Relaxed point defects in YHf2N3 (P-3m1)

Each is one defect in a periodic cell, named by the atoms that it adds and removes. Nearby atoms may have rearranged, and its site needn't be the most stable one. Unless it was free, the lattice is the bulk crystal's, which may come from another functional.

Fe in place of one Y atom (FeHf18N27Y8, net moment 3.2 μB), relaxed in r2SCAN:
54
Lattice="9.7859 0 0 -4.8929 8.4748 0 4.8929 2.8249 8.0901" pbc="T T T"
Fe 0.01 0.008 0.002
Y 3.216 0.003 0.001
Y 6.579 0.002 0.002
Y -1.598 2.778 0.002
Y 1.611 2.783 0.001
Y 4.899 2.828 0.003
Y -3.286 5.702 0.002
Y 0.003 5.652 -0.001
Y 3.291 5.696 0.002
N 1.624 0.937 1.525
N 4.897 0.936 1.512
N 8.163 0.939 1.533
N 0.005 3.762 1.518
N 3.26 3.773 1.512
N 6.536 3.773 1.511
N -1.633 6.598 1.518
N 1.643 6.598 1.517
N 4.895 6.599 1.533
Hf 3.28 1.894 2.75
Hf 9.791 1.854 2.72
Hf 1.639 4.709 2.735
Hf 8.155 4.708 2.733
Hf 0.005 7.54 2.734
Hf 3.297 7.553 2.716
Hf 6.501 7.552 2.72
Hf 6.513 1.894 2.75
Hf 4.897 4.693 2.75
N 1.635 2.828 4.046
N 4.896 2.827 4.049
N 8.161 2.829 4.047
N 0.005 5.652 4.047
N 3.265 5.652 4.046
N 6.53 5.653 4.047
N -1.626 8.477 4.046
N 1.634 8.476 4.046
N 4.898 8.478 4.043
Hf 4.897 6.612 5.343
Hf 3.282 9.41 5.343
Hf 6.514 9.41 5.343
Hf 3.293 3.752 5.374
Hf 6.499 3.752 5.377
Hf 9.791 3.765 5.359
Hf 1.64 6.597 5.361
Hf 8.156 6.596 5.359
Hf 0.003 9.451 5.374
N 4.9 4.704 6.561
N 8.152 4.707 6.576
N 11.428 4.707 6.576
N 3.259 7.531 6.583
N 6.536 7.531 6.582
N 9.79 7.543 6.576
N 1.631 10.366 6.561
N 4.897 10.369 6.582
N 8.171 10.367 6.567

Fe in place of one Hf atom (FeHf17N27Y9, net moment 3.5 μB), relaxed in r2SCAN:
54
Lattice="9.7859 0 0 -4.8929 8.4748 0 4.8929 2.8249 8.0901" pbc="T T T"
Y 9.786 0.016 0.044
Y 1.617 2.817 0.044
Y 4.893 2.822 0.004
Y 8.169 2.817 0.044
Y -3.26 5.651 0.004
Y 3.26 5.651 0.004
N 1.691 0.907 1.499
N 4.893 0.946 1.524
N 8.095 0.907 1.499
N 0 3.836 1.499
N 3.263 3.767 1.526
N 6.523 3.767 1.526
N -1.635 6.589 1.524
N 1.635 6.589 1.524
N 4.893 6.59 1.526
Hf 3.219 1.875 2.734
Hf 6.567 1.875 2.734
Fe 9.786 1.883 2.655
Hf 1.602 4.675 2.734
Hf 4.893 4.708 2.746
Hf 8.184 4.675 2.734
Hf 0 7.533 2.734
Hf 3.276 7.575 2.734
Hf 6.509 7.575 2.734
N 0 5.653 4.043
N -1.628 8.473 4.043
N 1.628 8.473 4.043
N 4.893 2.825 4.051
N 1.679 2.853 4.066
N 8.106 2.853 4.066
N 3.262 5.65 4.051
N 6.524 5.65 4.051
N 4.893 8.419 4.066
Hf 9.786 3.741 5.311
Hf 3.284 9.429 5.311
Hf 6.502 9.429 5.311
Hf 3.276 3.775 5.387
Hf 6.51 3.775 5.387
Hf 1.638 6.587 5.354
Hf 4.893 6.575 5.387
Hf 8.147 6.587 5.354
Hf 0 9.425 5.354
N 4.893 4.708 6.591
N 8.154 4.707 6.571
N 11.417 4.707 6.571
N 3.264 7.534 6.571
N 6.522 7.534 6.571
N 9.786 7.533 6.57
N 1.632 10.359 6.571
N 4.893 10.358 6.558
N 8.154 10.359 6.571
Y 8.165 2.819 8.062
Y 11.407 2.819 8.062
Y 4.893 8.486 8.062

Fe in place of one N atom (FeHf18N26Y9), relaxed in r2SCAN:
54
Lattice="9.7859 0 0 -4.8929 8.4748 0 4.8929 2.8249 8.0901" pbc="T T T"
Y 3.266 0.002 0.002
Y 6.529 0.002 0.002
Y -1.626 2.828 0.002
Y 1.634 2.827 0.001
Y 4.897 2.827 0.002
Y -3.257 5.653 0.002
Y 3.266 5.653 0.002
Y 4.898 8.477 0.06
N 1.692 0.977 1.459
N 4.897 0.956 1.523
N 8.104 0.976 1.459
N 0.004 3.807 1.498
N 3.276 3.763 1.523
N 6.518 3.763 1.523
N 4.897 6.53 1.459
N -1.594 6.575 1.498
N 1.603 6.576 1.498
Hf 3.24 1.871 2.74
Hf 6.554 1.872 2.741
Hf 9.79 1.915 2.712
Hf 1.637 4.71 2.726
Hf 4.898 4.74 2.741
Hf 8.16 4.711 2.726
Hf 0.005 7.537 2.726
Hf 3.242 7.521 2.713
Hf 6.553 7.52 2.712
N 4.897 2.827 4.045
N 1.675 2.893 4.047
N 8.122 2.894 4.047
N 3.228 5.587 4.047
N 6.568 5.587 4.046
N 0.005 5.652 4.048
N -1.55 8.478 4.047
N 1.56 8.477 4.047
Fe 4.897 8.477 4.047
Hf 9.79 3.739 5.353
Hf 3.266 3.77 5.367
Hf 6.53 3.77 5.367
Hf 1.661 6.609 5.354
Hf 4.897 6.564 5.381
Hf 8.133 6.609 5.353
Hf 0.005 9.418 5.367
Hf 3.24 9.434 5.382
Hf 6.555 9.434 5.381
N 4.897 4.673 6.596
N 8.17 4.717 6.57
N 11.411 4.717 6.57
N 3.21 7.503 6.634
N 6.585 7.503 6.635
N 9.791 7.524 6.57
N 1.603 10.379 6.596
N 4.898 10.425 6.635
N 8.192 10.38 6.596
Y 4.897 8.477 8.033
